Relaxed crystal structures

LuSbS3 (Pnma), relaxed in r2SCAN+rVV10:
{"group": "Pnma", "cell": {"a": 9.76, "b": 3.837, "c": 12.996}, "sites": [["Lu", "4c", 0.1607, 0.25, 0.0349], ["Sb", "4c", 0.4599, 0.75, 0.1558], ["S", "4c", 1.0135, 0.75, 0.1181], ["S", "4c", 0.3422, 0.75, 0.9791], ["S", "4c", 0.3055, 0.25, 0.213]]}

InSbS3 (P21/m), relaxed in r2SCAN+rVV10:
{"group": "P2_1/m", "cell": {"a": 8.824, "b": 3.842, "c": 7.861, "beta": 87.3}, "sites": [["In", "2e", 0.862, 0.25, 0.1064], ["Sb", "2e", 0.4873, 0.75, 0.2386], ["S", "2e", 0.0229, 0.75, 0.2046], ["S", "2e", 0.6644, 0.75, 0.9859], ["S", "2e", 0.6503, 0.25, 0.3592]]}

CaSb2S4 (C2/m), relaxed in r2SCAN+rVV10:
{"group": "C2/m", "cell": {"a": 13.579, "b": 3.888, "c": 7.765, "beta": 104.15}, "sites": [["Ca", "2a", 0, 0, 0], ["Sb", "4i", 0.7411, 0, 0.2364], ["S", "4i", 0.6325, 0, 0.9297], ["S", "4i", 0.1403, 0, 0.3333]]}

GaSbS4 (I-4), relaxed in r2SCAN+rVV10:
{"group": "I-4", "cell": {"a": 5.566, "c": 9.741}, "sites": [["Sb", "2a", 0, 0, 0], ["Ga", "2c", 0, 0.5, 0.25], ["S", "8g", 0.2513, 0.2539, 0.1299]]}
